Relaxed structures from a DFT study of Mo substituting for Si at the Σ11 (113)[1-10] symmetric tilt grain boundary in fluorite CoSi2

They can include metastable forms and reference structures, such as a clean host or a free molecule. Learned potentials proposed many of the starting structures, and made any amorphous part.

A bicrystal and its third vector (Co60MoSi119), relaxed in r2SCAN:
180
Lattice="9.3966 6.233 0.0035 -5.638 6.233 0.0033 0.0003 0.013 24.1895" pbc="T T T"
Si -1.75 3.025 0.034
Si 1.756 2.995 0.038
Si 3.636 9.228 0.04
Si 0.127 9.259 0.039
Si -3.772 4.721 1.103
Si 3.747 4.721 1.105
Si 0.014 4.784 1.131
Si 1.893 11.014 1.138
Si -1.888 6.442 1.386
Si 5.631 6.441 1.386
Si 0.01 0.152 1.486
Si 1.891 6.385 1.492
Co -1.871 4.109 2.027
Co 5.647 4.108 2.031
Co 1.872 4.045 2.054
Co 3.751 10.278 2.055
Si 1.882 1.767 2.294
Si -0.001 8.032 2.292
Si 3.763 7.999 2.295
Si 7.516 8.031 2.289
Si -0.01 3.488 3.285
Si 3.77 3.487 3.275
Si 1.87 9.721 3.294
Si 5.65 9.718 3.275
Co -0.003 1.211 3.481
Co -1.874 7.44 3.458
Co 1.877 7.443 3.487
Co 5.644 7.439 3.456
Si 1.876 5.191 4.05
Si 3.756 11.425 4.048
Si -1.88 5.199 4.051
Si 5.639 5.198 4.056
Si -3.752 6.875 4.728
Si 3.766 6.877 4.727
Si 7.513 6.888 4.749
Si -0.004 6.888 4.75
Co -3.759 4.623 5.245
Co -0.004 4.632 5.256
Co 3.759 4.625 5.251
Co 1.88 10.865 5.264
Si -0.008 2.326 5.551
Si -1.876 8.553 5.552
Si 1.873 8.559 5.559
Si 5.641 8.552 5.551
Si -1.883 4.056 6.439
Si 1.878 4.05 6.43
Si 5.638 4.057 6.442
Si 3.76 10.282 6.435
Co 1.877 1.741 6.727
Co 3.757 7.974 6.734
Co -0.003 7.993 6.772
Co 7.515 7.991 6.772
Si -3.771 5.732 7.239
Si 0.001 5.736 7.245
Si 3.748 5.733 7.245
Si 7.526 5.735 7.251
Si 0.004 1.187 7.952
Si -1.888 7.419 7.956
Si 1.882 7.424 7.961
Si 5.631 7.422 7.961
Co -1.888 5.184 8.498
Co 1.873 5.177 8.504
Co 5.639 5.184 8.503
Co 3.76 11.404 8.514
Si -1.886 2.896 8.739
Si 1.882 2.858 8.671
Si -0.004 9.128 8.744
Si 3.762 9.088 8.682
Si -3.681 4.598 9.698
Si -0.076 4.625 9.673
Si 3.83 4.603 9.674
Si 1.809 10.853 9.685
Co 0.035 2.339 9.996
Co -1.908 8.518 10.009
Co 5.609 8.523 10.019
Co 1.905 8.57 10.013
Si -0.018 0.062 10.483
Si 1.854 6.294 10.489
Si -1.877 6.15 10.595
Si 5.652 6.168 10.587
Co 1.879 4.017 10.763
Co 3.758 10.246 10.782
Si 1.882 1.56 10.969
Si 3.757 7.786 10.973
Si -0.002 7.947 10.965
Si 7.528 7.956 10.954
Co 0.056 5.646 12
Co 3.709 5.589 12.029
Co 7.604 5.66 12.006
Si 3.66 3.197 12.072
Si 0.113 3.256 12.126
Co -3.824 5.589 12.053
Si 2.004 9.496 12.137
Si 5.513 9.457 12.126
Si 1.861 1.437 13.232
Si 0.015 7.743 13.2
Si 3.754 7.686 13.246
Si 7.542 7.779 13.188
Si 5.704 6.06 13.429
Si -1.876 6.023 13.476
Si 1.831 6.113 13.554
Si 3.746 12.322 13.58
Co 0.009 2.197 14.147
Co -1.883 8.344 14.133
Co 1.889 8.434 14.148
Co 5.644 8.382 14.123
Mo 3.759 4.477 14.309
Si -3.756 4.452 14.385
Si -0.024 4.472 14.412
Si 1.9 10.704 14.412
Si -1.887 2.763 15.374
Si 1.882 2.773 15.378
Si 0.002 9.002 15.37
Si 3.778 8.993 15.384
Co 5.638 5.061 15.545
Co -1.896 5.038 15.567
Co 1.869 5.059 15.586
Co 3.774 11.276 15.586
Si 0.002 1.063 16.148
Si -1.88 7.272 16.16
Si 1.869 7.314 16.169
Si 5.653 7.306 16.165
Si -0.014 5.623 16.832
Si 3.758 5.62 16.835
Si 7.521 5.616 16.83
Si -3.754 5.606 16.858
Co 1.886 1.643 17.352
Co -0.013 7.892 17.355
Co 3.761 7.866 17.364
Co 7.529 7.87 17.358
Si -1.882 3.937 17.654
Si 1.867 3.944 17.67
Si 5.651 3.955 17.662
Si 3.77 10.168 17.661
Si 0.006 2.217 18.538
Si 1.878 8.448 18.542
Si 5.644 8.444 18.548
Si -1.884 8.446 18.553
Co -0.007 4.525 18.84
Co 1.89 10.757 18.843
Co -3.754 4.506 18.876
Co 3.762 4.514 18.855
Si 0.011 6.769 19.35
Si -3.763 6.765 19.352
Si 3.754 6.768 19.361
Si 7.53 6.765 19.355
Si -1.876 5.085 20.066
Si 1.873 5.079 20.06
Si 5.649 5.078 20.062
Si 3.761 11.313 20.065
Co 0.004 1.093 20.609
Co -1.877 7.321 20.613
Co 1.883 7.326 20.616
Co 5.643 7.312 20.61
Si -0.007 3.41 20.784
Si 3.767 3.379 20.842
Si 1.877 9.643 20.789
Si 5.647 9.603 20.852
Si 1.95 1.649 21.781
Si -0.077 7.905 21.802
Si 3.833 7.881 21.785
Si 7.444 7.902 21.8
Co 1.853 3.932 22.104
Co -1.852 3.984 22.119
Co 5.667 3.986 22.117
Co 3.732 10.163 22.108
Si 1.904 6.211 22.594
Si 3.786 12.444 22.593
Si -1.888 6.352 22.715
Si 5.631 6.352 22.714
Co -0.001 2.252 22.878
Co 1.879 8.485 22.883
Si 3.755 4.55 23.063
Si -3.763 4.552 23.061
Si 0.002 4.717 23.056
Si 1.882 10.951 23.063
Co -3.83 6.852 24.12
Co 3.687 6.851 24.114
Co 0.063 6.912 24.164
Co 7.578 6.911 24.164

A bicrystal and its third vector (Co30MoSi59), relaxed in r2SCAN:
90
Lattice="7.5173 0 0.0004 1.8793 6.233 0.0067 0.0014 0.0257 24.2107" pbc="T T T"
Si 1.758 3.003 0.042
Si 5.765 3.031 0.04
Si 3.744 4.727 1.11
Si 7.53 4.789 1.139
Si 3.75 0.215 1.385
Si 7.526 0.159 1.491
Co 5.645 4.114 2.033
Co 1.87 4.052 2.058
Si 1.881 1.774 2.298
Si 5.635 1.805 2.294
Si 3.769 3.491 3.278
Si 7.506 3.494 3.293
Co 3.762 1.211 3.458
Co 7.513 1.217 3.486
Si 1.875 5.197 4.054
Si 5.637 5.202 4.06
Si 1.885 0.647 4.728
Si 5.633 0.66 4.751
Co 3.757 4.628 5.252
Co 7.515 4.635 5.262
Si 3.761 2.324 5.555
Si 7.51 2.33 5.56
Si 1.878 4.052 6.436
Si 5.637 4.058 6.444
Co 1.877 1.742 6.736
Co 5.636 1.761 6.775
Si 3.747 5.734 7.247
Si 7.523 5.737 7.252
Si 3.751 1.188 7.959
Si 7.52 1.192 7.963
Co 1.876 5.176 8.515
Co 5.635 5.184 8.504
Si 1.882 2.857 8.681
Si 5.636 2.898 8.745
Si 3.831 4.605 9.683
Si 7.444 4.626 9.683
Co 3.73 2.292 10.016
Co 7.551 2.34 10.013
Si 7.499 0.067 10.491
Si 5.646 6.169 10.584
Co 1.879 4.015 10.774
Si 1.882 1.566 10.995
Si 5.643 1.722 10.963
Co 3.701 5.587 12.033
Co 7.587 5.658 11.996
Si 3.661 3.207 12.085
Si 7.632 3.274 12.144
Si 5.668 1.532 13.2
Si 1.873 1.421 13.267
Si 5.702 6.048 13.437
Si 9.348 6.113 13.562
Co 3.771 2.123 14.142
Co 7.529 2.2 14.159
Mo 3.766 4.484 14.33
Si 7.522 4.464 14.453
Si 1.89 2.778 15.392
Si 5.645 2.778 15.388
Co 1.883 5.071 15.606
Co 5.633 5.064 15.579
Si 3.776 1.069 16.188
Si 7.511 1.094 16.186
Si 3.762 5.642 16.861
Si 7.519 5.643 16.858
Co 1.889 1.668 17.376
Co 5.641 1.681 17.38
Si 1.872 3.966 17.693
Si 5.654 3.974 17.69
Si 3.76 2.242 18.574
Si 7.527 2.244 18.569
Co 3.765 4.541 18.882
Co 7.522 4.553 18.873
Si 1.877 0.564 19.376
Si 5.652 0.563 19.375
Si 1.881 5.11 20.09
Si 5.646 5.114 20.092
Co 3.763 1.115 20.632
Co 7.524 1.122 20.638
Si 7.513 3.439 20.816
Si 3.768 3.406 20.87
Si 1.953 1.68 21.808
Si 5.565 1.702 21.82
Co 1.854 3.962 22.132
Co 5.664 4.017 22.145
Si 1.906 6.242 22.62
Si 3.752 0.15 22.737
Co 7.518 2.283 22.906
Si 3.755 4.583 23.09
Si 7.52 4.747 23.084
Co 1.809 0.652 24.138
Co 5.702 0.709 24.183
